Relaxed point defects in NaMgRb13Ge16 (P21/c)

Each is one defect in a periodic cell, named by the atoms that it adds and removes. Nearby atoms may have rearranged, and its site needn't be the most stable one. Unless it was free, the lattice is the bulk crystal's, which may come from another functional.

Rb in place of one Ge atom (Ge31Mg2Na2Rb27, charge -1), relaxed in r2SCAN:
62
Lattice="0 13.2146 0 0.1548 0 13.2199 13.237 0 -0.0068" pbc="T T T"
Rb 6.766 0.007 0.054
Rb 13.148 6.593 0.103
Na 0.25 0.285 0.277
Ge 3.928 7.417 0.437
Rb 9.683 9.253 0.567
Rb 10.27 2.595 0.776
Ge 5.934 9.17 0.8
Ge 0.548 3.058 1.264
Ge 2.639 2.163 2.18
Ge 3.965 9.053 2.357
Rb 5.924 3.494 2.532
Ge 5.563 7.127 2.508
Rb 0.574 10.315 2.509
Ge 0.798 0.886 3.148
Rb 10.767 12.704 3.057
Rb 8.987 6.101 3.154
Rb 2.322 5.724 3.387
Rb 4.046 12.518 3.499
Ge 12.318 7.4 3.898
Ge 10.649 9.31 3.981
Ge 7.482 0.519 4.06
Rb 7.186 9.957 4.099
Ge 8.989 2.539 4.16
Rb 12.381 3.694 4.403
Ge 12.579 9.344 5.64
Ge 7.078 2.516 5.791
Rb 3.357 2.361 5.878
Ge 10.617 7.626 5.873
Rb 3.281 8.771 5.905
Ge 9.19 0.918 6.072
Rb 13.097 0.08 6.635
Na 13.238 6.632 6.63
Mg 6.598 13.153 6.62
Rb 9.686 10.718 7.204
Ge 4.014 12.219 7.161
Rb 9.708 4.428 7.276
Ge 2.591 5.514 7.262
Ge 6.047 10.536 7.368
Ge 0.575 3.908 7.69
Rb 0.717 9.693 9.013
Ge 4.208 10.596 9.073
Rb 6.041 3.095 9.167
Ge 2.605 3.923 9.224
Ge 5.792 12.539 9.167
Ge 1.015 5.897 9.338
Rb 9.226 0.648 9.728
Rb 10.925 7.266 9.667
Rb 4.349 7.074 9.896
Rb 2.641 0.573 10.124
Ge 10.854 10.722 10.639
Ge 12.543 12.638 10.567
Ge 7.683 6.003 10.676
Rb 7.376 9.67 10.657
Rb 12.731 3.052 10.899
Ge 9.325 4.11 10.853
Ge 12.798 10.713 12.301
Ge 7.413 4.033 12.471
Rb 3.228 10.703 12.493
Ge 10.866 12.436 12.543
Rb 3.619 4.01 12.606
Ge 9.405 5.854 12.678
Mg 6.733 6.602 13.21

Rb in place of one Ge atom (Ge31Mg2Na2Rb27, charge -3), loosely relaxed in r2SCAN:
62
Lattice="0 13.2146 0 0.1548 0 13.2199 13.237 0 -0.0068" pbc="T T T"
Rb 13.107 6.504 -0.004
Na 0.05 0.01 0.078
Rb 9.668 9.01 0.512
Ge 3.714 7.606 0.649
Rb 10.101 2.251 0.709
Ge 5.897 8.983 0.681
Ge 2.695 1.011 0.871
Ge 0.742 2.711 1.146
Ge 5.606 7.013 2.315
Rb 0.712 10.099 2.395
Rb 6.158 3.224 2.455
Ge 4.156 9.133 2.632
Ge 0.979 0.701 2.833
Ge 2.654 2.609 2.826
Rb 9.077 5.887 2.934
Rb 10.891 12.517 3.103
Rb 4.317 12.613 3.506
Rb 2.535 6.03 3.657
Ge 12.358 7.287 3.861
Ge 10.636 9.135 3.916
Rb 7.203 9.982 4.028
Ge 7.735 0.437 4.174
Rb 12.661 3.63 4.232
Ge 9.29 2.409 4.258
Ge 12.561 9.264 5.574
Ge 10.609 7.478 5.831
Ge 7.418 2.545 5.902
Rb 3.102 9.12 6.044
Ge 9.401 0.78 6.195
Rb 3.792 2.634 6.19
Rb 6.778 6.539 6.544
Na 13.258 6.58 6.646
Mg 6.712 0.01 6.677
Rb 0.154 0.057 6.709
Rb 9.682 10.599 7.215
Ge 3.988 12.475 7.167
Rb 10.376 4.016 7.423
Ge 2.711 5.717 7.452
Ge 5.992 10.7 7.493
Ge 0.832 3.876 7.716
Rb 0.654 9.523 9.047
Ge 4.087 10.858 9.103
Ge 5.668 12.821 9.167
Rb 6.248 3.339 9.388
Ge 2.734 4.11 9.401
Ge 0.925 5.887 9.384
Rb 10.434 7.144 9.674
Rb 9.111 0.644 9.98
Rb 4.222 7.375 10.233
Rb 2.563 0.739 10.297
Ge 12.511 12.495 10.538
Ge 10.863 10.564 10.577
Ge 9.391 3.988 10.817
Rb 7.319 10.18 10.868
Rb 12.729 3.065 10.983
Ge 12.823 10.486 12.207
Ge 10.847 12.164 12.53
Ge 7.585 3.906 12.555
Ge 9.741 5.553 12.727
Mg 7.097 6.548 12.707
Rb 3.394 10.945 12.688
Rb 3.906 4.196 12.859

Rb in place of one Ge atom (Ge31Mg2Na2Rb27, charge +2, atomic moments summing to 0.4 μB), relaxed in r2SCAN:
62
Lattice="0 13.2146 0 0.1548 0 13.2199 13.237 0 -0.0068" pbc="T T T"
Na 0.108 0.085 0.069
Ge 3.94 7.288 0.478
Rb 9.671 9.121 0.471
Rb 9.996 2.326 0.555
Ge 5.941 9.022 0.795
Ge 0.557 2.823 1.119
Ge 2.64 2.234 2.209
Rb 6.085 3.337 2.345
Ge 3.99 8.938 2.378
Rb 0.537 10.175 2.438
Ge 5.626 7.012 2.492
Ge 0.835 0.8 2.889
Rb 9.106 5.955 2.888
Rb 10.702 12.574 3
Rb 4.225 12.441 3.316
Rb 2.373 5.737 3.384
Ge 12.297 7.285 3.786
Ge 10.59 9.159 3.871
Ge 7.515 0.516 4.041
Rb 7.207 9.993 3.962
Ge 9.097 2.46 4.124
Rb 12.416 3.645 4.214
Ge 12.476 9.205 5.564
Ge 10.547 7.437 5.738
Rb 3.5 2.26 5.823
Ge 7.175 2.517 5.751
Rb 2.979 8.88 5.82
Ge 9.207 0.853 6.073
Rb 6.489 6.334 6.36
Na 13.265 6.52 6.513
Mg 6.635 13.071 6.539
Rb 12.969 0.003 6.62
Ge 4.055 12.09 6.978
Rb 10.144 4.107 7.237
Ge 2.721 5.464 7.174
Rb 9.668 10.6 7.151
Ge 6.055 10.391 7.291
Ge 0.737 3.78 7.495
Rb 0.676 9.536 8.923
Ge 4.138 10.471 8.911
Ge 5.747 12.392 9.02
Rb 6.088 2.898 9.093
Ge 2.696 3.824 9.11
Ge 1.055 5.759 9.185
Rb 10.877 7.175 9.501
Rb 2.529 0.422 9.776
Rb 9.075 0.459 9.875
Rb 4.24 7.051 9.983
Ge 7.622 5.96 10.477
Ge 12.524 12.527 10.482
Ge 9.255 4.04 10.633
Ge 10.894 10.583 10.572
Rb 12.705 2.995 10.732
Rb 7.367 9.693 10.688
Ge 7.339 3.988 12.241
Ge 12.879 10.546 12.18
Rb 3.315 10.553 12.389
Rb 3.637 4.005 12.483
Ge 9.34 5.735 12.488
Ge 10.9 12.219 12.503
Mg 6.722 6.519 13.088
Rb 13.326 6.668 13.144

Rb in place of one Ge atom (Ge31Mg2Na2Rb27, charge -2, atomic moments summing to 0.3 μB), loosely relaxed in r2SCAN:
62
Lattice="0 13.2146 0 0.1548 0 13.2199 13.237 0 -0.0068" pbc="T T T"
Na 0.041 13.19 0.084
Rb 10.089 2.331 0.645
Ge 4.019 7.459 0.64
Rb 9.732 9.01 0.566
Ge 2.664 0.955 0.866
Ge 6.043 9.061 0.913
Ge 0.713 2.67 1.135
Rb 6.134 3.251 2.383
Rb 0.673 10.146 2.437
Ge 5.741 7.06 2.537
Ge 4.142 9.067 2.645
Ge 0.965 0.69 2.847
Ge 2.65 2.589 2.788
Rb 9.172 5.912 2.942
Rb 10.842 12.596 3.098
Rb 4.297 12.593 3.504
Rb 2.496 6 3.592
Ge 12.354 7.336 3.902
Ge 10.656 9.209 3.951
Rb 7.26 10.103 4.079
Ge 7.672 0.52 4.168
Ge 9.255 2.461 4.235
Rb 12.661 3.622 4.235
Ge 12.554 9.298 5.638
Ge 7.349 2.592 5.852
Ge 10.592 7.538 5.851
Rb 3.031 9.134 6.042
Rb 3.726 2.555 6.135
Ge 9.343 0.87 6.204
Rb 6.603 6.56 6.236
Rb 0.143 0.031 6.737
Mg 6.702 0.02 6.684
Na 13.242 6.586 6.665
Ge 4.025 12.411 7.196
Rb 9.705 10.682 7.263
Rb 10.316 4.115 7.377
Ge 2.731 5.691 7.402
Ge 6.025 10.653 7.491
Ge 0.826 3.892 7.674
Rb 0.68 9.511 9.083
Ge 4.135 10.784 9.127
Ge 5.747 12.722 9.181
Rb 6.259 3.344 9.283
Ge 2.747 4.042 9.334
Ge 1.002 5.878 9.374
Rb 10.462 7.186 9.633
Rb 9.127 0.686 10.011
Rb 4.345 7.262 10.174
Rb 2.615 0.66 10.313
Ge 12.512 12.479 10.543
Ge 10.863 10.553 10.596
Ge 9.349 4.096 10.759
Rb 12.727 3.024 10.9
Rb 7.357 10.132 10.976
Ge 12.824 10.472 12.218
Ge 7.527 3.936 12.477
Ge 10.848 12.16 12.541
Ge 9.611 5.655 12.696
Rb 3.402 10.812 12.729
Rb 3.845 4.081 12.767
Mg 6.951 6.534 12.96
Rb 13.195 6.466 13.18

Na in place of one Ge atom (Ge31Mg2Na3Rb26, charge +1, atomic moments summing to 0.8 μB), relaxed in r2SCAN:
62
Lattice="0 13.2146 0 0.1548 0 13.2199 13.237 0 -0.0068" pbc="T T T"
Rb 0.049 6.698 0.011
Mg 6.545 6.578 0.057
Rb 6.726 0.078 0.172
Na 0.14 0.201 0.207
Ge 3.922 7.541 0.442
Rb 9.676 9.158 0.611
Rb 10.362 2.595 0.714
Ge 5.946 9.189 0.878
Ge 2.892 1.425 1.312
Ge 0.86 2.938 1.292
Na 6.178 3.211 2.448
Ge 3.966 9.068 2.445
Ge 5.531 7.109 2.52
Rb 0.572 10.321 2.531
Ge 1.041 1.015 3.004
Rb 10.814 12.699 3.124
Rb 8.886 6.089 3.213
Rb 2.372 5.77 3.419
Rb 4.099 12.441 3.663
Ge 7.43 0.493 3.95
Ge 12.276 7.406 3.871
Ge 8.931 2.54 3.956
Ge 10.617 9.321 3.977
Rb 7.172 9.864 4.24
Rb 12.35 3.715 4.335
Ge 6.957 2.594 5.516
Ge 12.56 9.352 5.621
Rb 3.362 2.508 5.735
Ge 10.592 7.646 5.875
Ge 9.076 1.02 5.95
Rb 3.206 8.878 6.014
Mg 6.553 0.059 6.597
Na 13.224 6.639 6.603
Rb 0.136 0.148 6.747
Rb 9.692 4.397 7.221
Rb 9.697 10.801 7.195
Ge 2.593 5.555 7.284
Ge 3.983 12.456 7.306
Ge 5.994 10.713 7.485
Ge 0.577 3.92 7.655
Rb 6.002 3.217 8.967
Rb 0.637 9.688 9.064
Ge 2.582 3.938 9.222
Ge 4.136 10.775 9.17
Ge 5.793 12.689 9.24
Ge 0.975 5.906 9.324
Rb 9.218 0.633 9.7
Rb 10.808 7.215 9.672
Rb 4.267 7.185 9.918
Rb 2.603 0.678 10.356
Ge 12.453 12.626 10.615
Rb 7.309 9.661 10.696
Ge 10.769 10.711 10.674
Ge 7.533 5.9 10.768
Rb 12.704 3.083 10.86
Ge 9.208 4.029 10.859
Ge 12.71 10.675 12.327
Ge 7.378 3.947 12.591
Rb 3.733 4.175 12.565
Rb 3.18 10.85 12.638
Ge 10.762 12.398 12.592
Ge 9.333 5.746 12.707

Na in place of one Ge atom (Ge31Mg2Na3Rb26, charge +3), relaxed in r2SCAN:
62
Lattice="0 13.2146 0 0.1548 0 13.2199 13.237 0 -0.0068" pbc="T T T"
Mg 6.548 6.591 0.001
Na 13.212 0.118 0.091
Rb 6.869 0.252 0.129
Ge 3.915 7.465 0.488
Rb 9.621 9.206 0.592
Rb 10.262 2.645 0.663
Ge 5.943 9.122 0.918
Ge 2.638 1.048 1.131
Ge 1.017 2.837 1.575
Na 6.459 3.921 2.464
Ge 5.574 7.012 2.524
Ge 3.991 8.956 2.513
Rb 0.639 10.244 2.533
Ge 1.052 0.867 3.019
Rb 9.107 6.208 3.079
Rb 10.672 12.675 3.126
Rb 2.369 5.911 3.637
Rb 4.248 12.284 3.652
Ge 7.407 0.543 3.866
Ge 8.868 2.618 3.864
Ge 12.352 7.406 3.929
Ge 10.711 9.341 3.953
Rb 7.225 9.714 4.292
Rb 12.21 3.655 4.59
Ge 6.845 2.632 5.384
Ge 12.616 9.369 5.655
Ge 9.017 1.164 5.895
Ge 10.619 7.701 5.875
Rb 3.387 2.513 5.959
Rb 3.258 8.883 6.087
Mg 6.553 0.092 6.529
Na 13.202 6.636 6.686
Rb 0.199 12.979 6.812
Rb 9.184 4.679 7.14
Rb 9.691 10.844 7.149
Ge 3.987 12.432 7.244
Ge 2.63 5.602 7.384
Ge 6.03 10.748 7.449
Ge 0.64 3.931 7.675
Rb 5.993 3.215 8.973
Rb 0.695 9.594 9.123
Ge 4.176 10.789 9.137
Ge 5.788 12.744 9.172
Ge 2.597 3.958 9.305
Ge 0.974 5.902 9.386
Rb 9.212 0.675 9.58
Rb 10.809 7.203 9.645
Rb 4.3 7.203 9.963
Rb 2.589 0.646 10.222
Ge 10.786 10.716 10.642
Ge 12.457 12.624 10.575
Rb 12.583 3.073 10.675
Ge 7.545 5.931 10.713
Rb 7.311 9.696 10.664
Ge 9.182 4.031 10.81
Ge 12.678 10.673 12.33
Ge 7.332 3.978 12.517
Ge 10.713 12.43 12.527
Rb 3.727 4.138 12.585
Rb 3.266 10.758 12.607
Ge 9.326 5.75 12.656
Rb 0.235 6.914 13.173

Na in place of one Ge atom (Ge31Mg2Na3Rb26, charge -1), relaxed in r2SCAN:
62
Lattice="0 13.2146 0 0.1548 0 13.2199 13.237 0 -0.0068" pbc="T T T"
Na 13.209 0.017 -0.007
Rb 12.957 6.361 0.158
Rb 9.851 2.45 0.461
Rb 9.718 9.073 0.532
Ge 3.921 7.567 0.607
Ge 2.601 1.004 0.762
Ge 5.957 9.197 0.952
Ge 0.634 2.689 1.082
Rb 6.094 3.26 2.285
Rb 0.678 10.165 2.389
Ge 5.653 7.092 2.498
Ge 4.078 9.084 2.635
Ge 2.605 2.62 2.699
Ge 0.945 0.7 2.769
Rb 10.8 12.591 2.897
Rb 9.026 5.981 3.085
Rb 4.304 12.584 3.363
Rb 2.518 5.977 3.612
Ge 12.366 7.301 3.841
Ge 10.728 9.231 3.925
Ge 7.655 0.434 4.046
Ge 9.206 2.416 4.081
Rb 12.618 3.593 4.188
Rb 7.252 9.837 4.249
Ge 12.68 9.262 5.559
Ge 7.321 2.487 5.722
Ge 10.697 7.563 5.834
Ge 9.363 0.821 6.036
Rb 3.679 2.467 6.037
Rb 3.359 8.88 6.069
Rb 13.277 0.016 6.536
Na 0.114 6.558 6.581
Mg 6.729 13.147 6.582
Ge 4.101 12.235 7.104
Rb 10.19 4.184 7.192
Rb 9.788 10.666 7.166
Ge 2.743 5.577 7.38
Ge 0.781 3.84 7.627
Ge 6.172 10.623 7.612
Rb 0.758 9.643 8.936
Rb 6.139 3.132 9.056
Ge 5.731 12.766 9.112
Ge 4.207 10.764 9.159
Ge 2.719 3.932 9.289
Ge 1.011 5.794 9.334
Rb 11.091 7.201 9.637
Rb 9.202 0.723 9.744
Rb 2.567 0.61 10.218
Na 7.664 6.416 10.156
Rb 4.011 7.304 10.262
Ge 12.486 12.496 10.429
Ge 10.834 10.565 10.482
Ge 9.316 4.176 10.618
Rb 12.699 2.98 10.828
Rb 7.369 10.502 11.195
Ge 12.769 10.512 12.129
Ge 7.296 4.174 12.161
Ge 10.784 12.215 12.389
Ge 9.444 5.857 12.529
Rb 3.747 4.135 12.692
Rb 3.299 10.876 12.681
Mg 6.794 6.68 13.113

Na in place of one Ge atom (Ge31Mg2Na3Rb26, charge -3), relaxed in r2SCAN:
62
Lattice="0 13.2146 0 0.1548 0 13.2199 13.237 0 -0.0068" pbc="T T T"
Na 0.034 0.018 0.024
Rb 12.941 6.369 0.143
Ge 3.934 7.625 0.531
Rb 9.66 9.044 0.506
Rb 9.998 2.337 0.577
Ge 2.666 1.01 0.797
Ge 5.971 9.197 0.887
Ge 0.707 2.715 1.066
Rb 6.155 3.253 2.355
Ge 5.654 7.095 2.397
Rb 0.719 10.176 2.365
Ge 4.097 9.109 2.614
Ge 2.649 2.64 2.718
Ge 0.97 0.738 2.78
Rb 10.851 12.557 2.99
Rb 9.012 5.948 3.083
Rb 4.33 12.587 3.417
Rb 2.533 6.031 3.553
Ge 12.409 7.34 3.805
Ge 10.719 9.22 3.882
Ge 7.707 0.367 4.108
Ge 9.262 2.347 4.17
Rb 12.622 3.631 4.187
Rb 7.226 9.739 4.293
Ge 12.666 9.309 5.524
Ge 7.328 2.46 5.746
Ge 10.704 7.568 5.793
Rb 3.706 2.579 6.063
Rb 3.325 8.918 6.056
Ge 9.342 0.772 6.152
Rb 0.084 0.047 6.624
Na 13.289 6.582 6.578
Mg 6.673 13.168 6.617
Ge 3.972 12.434 7.113
Rb 9.663 10.543 7.232
Rb 10.066 4.253 7.254
Ge 2.657 5.607 7.35
Ge 0.712 3.852 7.646
Ge 6.002 10.692 7.553
Rb 0.692 9.597 8.94
Ge 4.053 10.862 9.085
Ge 5.634 12.82 9.129
Rb 6.175 3.228 9.168
Ge 2.69 3.992 9.269
Ge 0.966 5.835 9.333
Rb 10.984 7.17 9.757
Rb 9.127 0.678 9.888
Na 7.701 6.341 9.951
Rb 4.107 7.371 10.076
Rb 2.533 0.695 10.252
Ge 10.847 10.579 10.531
Ge 12.504 12.503 10.477
Ge 9.37 4.075 10.735
Rb 12.684 3.004 10.853
Rb 7.293 10.255 10.941
Ge 12.821 10.495 12.143
Ge 7.45 4.025 12.386
Ge 10.846 12.187 12.469
Rb 3.364 10.901 12.638
Rb 3.832 4.184 12.692
Ge 9.533 5.671 12.716
Mg 6.853 6.657 12.919

Na in place of one Ge atom (Ge31Mg2Na3Rb26, charge +2, atomic moments summing to 0.4 μB), relaxed in r2SCAN:
62
Lattice="0 13.2146 0 0.1548 0 13.2199 13.237 0 -0.0068" pbc="T T T"
Rb 6.803 0.011 0.134
Na 0.035 0.14 0.119
Mg 6.526 6.554 0.059
Ge 3.889 7.502 0.484
Rb 9.642 9.141 0.6
Rb 10.254 2.567 0.681
Ge 5.93 9.137 0.891
Ge 2.707 1.068 1.017
Ge 0.742 2.859 1.218
Na 6.498 3.457 2.426
Ge 5.529 7.052 2.536
Ge 3.981 9.029 2.49
Rb 0.603 10.212 2.47
Ge 1.326 1.313 3.013
Rb 10.814 12.679 3.138
Rb 8.95 6.139 3.195
Rb 2.34 5.866 3.513
Rb 4.177 12.431 3.645
Ge 7.467 0.534 3.912
Ge 12.283 7.403 3.884
Ge 9.006 2.566 3.977
Ge 10.638 9.327 3.951
Rb 7.181 9.792 4.274
Rb 12.35 3.763 4.369
Ge 6.995 2.614 5.503
Ge 12.58 9.374 5.601
Ge 9.091 1.02 5.942
Rb 3.441 2.562 5.917
Ge 10.593 7.688 5.875
Rb 3.196 8.923 6.053
Mg 6.568 0.071 6.58
Na 13.19 6.656 6.637
Rb 0.13 0.232 6.972
Rb 9.651 4.43 7.229
Rb 9.71 10.814 7.186
Ge 2.559 5.587 7.33
Ge 3.988 12.488 7.297
Ge 5.998 10.738 7.471
Ge 0.556 3.935 7.687
Rb 6.003 3.211 8.993
Rb 0.631 9.677 9.048
Ge 4.137 10.795 9.15
Ge 5.799 12.706 9.231
Ge 2.566 3.956 9.262
Ge 0.942 5.913 9.36
Rb 9.195 0.639 9.676
Rb 10.769 7.209 9.673
Rb 4.255 7.19 9.946
Rb 2.624 0.669 10.387
Ge 12.418 12.602 10.592
Rb 7.281 9.642 10.676
Ge 10.73 10.696 10.665
Ge 7.522 5.892 10.774
Rb 12.679 3.078 10.868
Ge 9.197 4.019 10.86
Ge 12.677 10.642 12.3
Ge 7.338 3.921 12.56
Rb 3.717 4.124 12.623
Rb 3.188 10.775 12.601
Ge 10.723 12.377 12.578
Ge 9.305 5.718 12.72
Rb 0.193 6.746 13.123

Na in place of one Ge atom (Ge31Mg2Na3Rb26, charge -2, atomic moments summing to 0.3 μB), relaxed in r2SCAN:
62
Lattice="0 13.2146 0 0.1548 0 13.2199 13.237 0 -0.0068" pbc="T T T"
Rb 12.926 6.327 0.163
Rb 9.887 2.375 0.504
Rb 9.694 9.068 0.509
Ge 3.939 7.581 0.578
Ge 2.624 0.997 0.777
Ge 5.971 9.197 0.938
Ge 0.657 2.687 1.077
Rb 6.113 3.256 2.304
Rb 0.7 10.164 2.365
Ge 5.655 7.095 2.474
Ge 4.082 9.093 2.624
Ge 2.615 2.618 2.709
Ge 0.952 0.702 2.771
Rb 10.82 12.573 2.913
Rb 9.023 5.963 3.084
Rb 4.318 12.58 3.384
Rb 2.525 5.995 3.595
Ge 12.403 7.316 3.815
Ge 10.748 9.23 3.894
Ge 7.684 0.404 4.05
Ge 9.235 2.387 4.091
Rb 12.609 3.598 4.198
Rb 7.258 9.783 4.276
Ge 12.698 9.279 5.534
Ge 7.325 2.475 5.7
Ge 10.72 7.567 5.8
Ge 9.361 0.808 6.062
Rb 3.679 2.506 6.053
Rb 3.397 8.876 6.076
Rb 13.306 0.004 6.563
Na 0.099 6.574 6.585
Mg 6.706 13.167 6.58
Ge 4.033 12.339 7.099
Rb 10.086 4.25 7.213
Rb 9.735 10.6 7.189
Ge 2.711 5.573 7.372
Ge 0.738 3.852 7.641
Ge 6.093 10.681 7.582
Rb 0.741 9.619 8.941
Rb 6.153 3.258 9.06
Ge 4.139 10.825 9.121
Ge 5.675 12.824 9.104
Ge 2.688 3.95 9.292
Ge 0.999 5.825 9.336
Rb 11.028 7.189 9.693
Rb 9.152 0.719 9.782
Na 7.711 6.407 10.091
Rb 2.55 0.647 10.237
Rb 4.111 7.329 10.156
Ge 12.488 12.507 10.428
Ge 10.842 10.573 10.485
Ge 9.336 4.13 10.691
Rb 12.675 2.992 10.835
Rb 7.327 10.365 11.049
Ge 12.786 10.521 12.126
Ge 7.357 4.104 12.275
Ge 10.798 12.214 12.396
Rb 3.777 4.151 12.689
Ge 9.473 5.75 12.656
Rb 3.328 10.877 12.657
Mg 6.821 6.665 13.054
Na 13.379 0.02 13.209

Mg in place of one Rb atom (Ge32Mg3Na2Rb25, charge +1), relaxed in r2SCAN:
62
Lattice="0 13.2146 0 0.1548 0 13.2199 13.237 0 -0.0068" pbc="T T T"
Rb 0.034 6.692 0.073
Ge 2.732 1.253 0.447
Rb 9.652 9.079 0.54
Rb 9.72 2.203 0.584
Ge 3.928 7.39 0.569
Ge 5.938 9.141 0.736
Ge 0.564 2.887 0.896
Rb 6.107 3.436 2.297
Ge 2.715 2.987 2.35
Ge 4.079 9.119 2.424
Rb 0.688 10.179 2.412
Ge 1.193 0.993 2.489
Ge 5.701 7.193 2.522
Rb 10.934 12.572 3.023
Rb 9.068 6.012 3.248
Rb 4.411 12.684 3.198
Rb 2.588 6.113 3.647
Ge 12.498 7.259 3.93
Ge 7.747 0.507 3.991
Ge 10.819 9.157 3.97
Ge 9.305 2.482 4.108
Rb 7.305 9.943 4.107
Rb 12.687 3.618 4.247
Ge 7.318 2.547 5.637
Ge 12.778 9.248 5.619
Ge 10.817 7.544 5.918
Rb 3.623 2.549 5.987
Rb 3.388 8.901 6.003
Ge 9.355 0.884 6.069
Mg 6.716 0.014 6.521
Na 0.17 6.482 6.749
Rb 13.117 13.127 6.913
Ge 4.066 12.341 6.99
Rb 9.747 10.623 7.16
Rb 9.949 4.316 7.259
Ge 6.114 10.694 7.398
Ge 2.794 5.559 7.78
Ge 0.864 3.775 8.039
Rb 6.101 3.342 9.002
Rb 0.784 9.531 9.047
Ge 4.17 10.771 8.977
Ge 5.719 12.754 9.031
Ge 0.971 5.845 9.598
Rb 10.908 7.201 9.711
Rb 9.049 0.568 9.822
Ge 2.744 3.989 9.756
Rb 2.556 0.575 10.047
Rb 4.401 7.247 10.253
Ge 12.473 12.463 10.458
Ge 10.812 10.563 10.56
Ge 9.222 4.121 10.736
Ge 7.765 6.164 10.701
Rb 7.332 9.93 10.721
Rb 12.482 2.936 10.907
Ge 12.778 10.504 12.183
Ge 7.23 4.073 12.252
Mg 2.8 3.734 12.524
Rb 3.352 10.883 12.506
Ge 10.819 12.217 12.47
Ge 9.361 5.628 12.754
Na 0.225 0.042 13.129
Mg 6.729 6.567 13.212

Mg in place of one Ge atom (Ge31Mg3Na2Rb26, charge +2), relaxed in r2SCAN:
62
Lattice="0 13.2146 0 0.1548 0 13.2199 13.237 0 -0.0068" pbc="T T T"
Rb 13.026 6.305 0.227
Ge 2.598 0.797 0.61
Rb 10.189 2.324 0.568
Rb 9.486 8.915 0.618
Ge 3.85 7.445 0.655
Ge 0.62 2.471 0.98
Ge 5.79 9.263 1.059
Rb 0.564 9.982 2.341
Rb 6.04 3.341 2.417
Ge 0.937 0.453 2.608
Ge 2.59 2.383 2.599
Ge 5.661 7.092 2.58
Ge 3.925 8.912 2.691
Rb 10.722 12.414 2.851
Rb 4.284 12.42 3.321
Rb 8.941 5.94 3.425
Rb 2.487 5.762 3.688
Ge 12.342 7.102 3.894
Ge 7.607 0.406 4.017
Ge 9.195 2.369 3.952
Ge 10.764 9.092 3.967
Rb 12.667 3.364 4.201
Rb 7.276 9.783 4.47
Ge 12.809 9.099 5.515
Ge 7.394 2.474 5.694
Ge 9.452 0.801 5.891
Ge 10.77 7.52 5.948
Rb 3.712 2.216 6.088
Rb 3.564 8.628 6.165
Rb 0.145 12.921 6.181
Na 0.163 6.416 6.624
Mg 6.877 13.138 6.614
Rb 10.132 10.746 7.103
Rb 10.216 4.185 7.184
Ge 4.458 11.807 7.227
Ge 2.806 5.393 7.405
Ge 0.816 3.711 7.628
Ge 6.738 10.728 8.041
Rb 6.19 3.614 8.863
Rb 0.833 9.464 8.962
Ge 5.836 12.949 9.159
Ge 2.725 3.755 9.321
Ge 1.08 5.679 9.369
Rb 9.26 0.677 9.493
Ge 4.661 10.737 9.513
Rb 11.061 7.161 9.637
Mg 7.885 9.013 9.971
Rb 2.52 0.412 10.099
Rb 4.215 7.208 10.137
Ge 12.176 12.17 10.309
Ge 10.307 10.438 10.59
Rb 12.727 2.811 10.715
Ge 9.252 4.408 10.833
Ge 7.523 6.338 10.754
Ge 12.365 10.248 12.087
Rb 6.937 12.097 12.421
Ge 10.602 12.164 12.399
Rb 3.567 4.062 12.654
Rb 2.998 10.584 12.662
Ge 8.996 5.454 12.891
Na 13.311 12.973 13.073
Mg 6.587 6.898 13.16

Mg in place of one Ge atom (Ge31Mg3Na2Rb26, charge +1, atomic moments summing to 0.4 μB), relaxed in r2SCAN:
62
Lattice="0 13.2146 0 0.1548 0 13.2199 13.237 0 -0.0068" pbc="T T T"
Mg 6.571 6.703 0.051
Rb 12.829 6.296 0.286
Rb 10.067 2.353 0.516
Ge 2.582 0.808 0.632
Rb 9.497 8.972 0.599
Ge 3.93 7.393 0.656
Ge 0.595 2.482 1.008
Ge 5.856 9.178 1.005
Rb 6.067 3.356 2.394
Rb 0.589 10.002 2.361
Ge 0.937 0.477 2.643
Ge 2.587 2.409 2.605
Ge 5.667 7.097 2.634
Ge 3.962 8.952 2.641
Rb 10.745 12.443 2.837
Rb 9.002 5.949 3.326
Rb 4.28 12.44 3.347
Rb 2.491 5.802 3.665
Ge 12.37 7.14 3.912
Ge 7.621 0.391 4.008
Ge 9.202 2.362 3.971
Ge 10.779 9.115 3.968
Rb 12.657 3.397 4.222
Rb 7.288 9.79 4.417
Ge 12.807 9.135 5.536
Ge 7.382 2.443 5.691
Ge 9.443 0.782 5.905
Ge 10.776 7.539 5.95
Rb 3.71 2.24 6.079
Rb 3.59 8.647 6.146
Rb 0.093 12.966 6.249
Na 0.168 6.438 6.64
Mg 6.86 13.101 6.607
Rb 10.066 10.721 7.122
Rb 10.136 4.244 7.225
Ge 4.385 11.878 7.182
Ge 2.829 5.407 7.399
Ge 0.821 3.737 7.628
Ge 6.624 10.655 8.018
Rb 6.201 3.55 8.892
Rb 0.793 9.465 8.972
Ge 5.8 12.915 9.139
Ge 2.743 3.758 9.304
Ge 1.119 5.694 9.37
Ge 4.53 10.746 9.439
Rb 9.231 0.716 9.509
Rb 11.086 7.071 9.799
Mg 7.936 8.889 9.907
Rb 2.49 0.428 10.114
Rb 4.31 7.202 10.162
Ge 12.192 12.218 10.297
Ge 10.353 10.441 10.569
Rb 12.665 2.869 10.713
Ge 9.181 4.255 10.789
Ge 7.595 6.251 10.796
Ge 12.4 10.303 12.086
Rb 6.95 12.017 12.338
Ge 10.604 12.187 12.369
Rb 3.516 4.083 12.649
Rb 3.019 10.55 12.673
Ge 9.194 5.567 12.857
Na 13.305 13.018 13.073
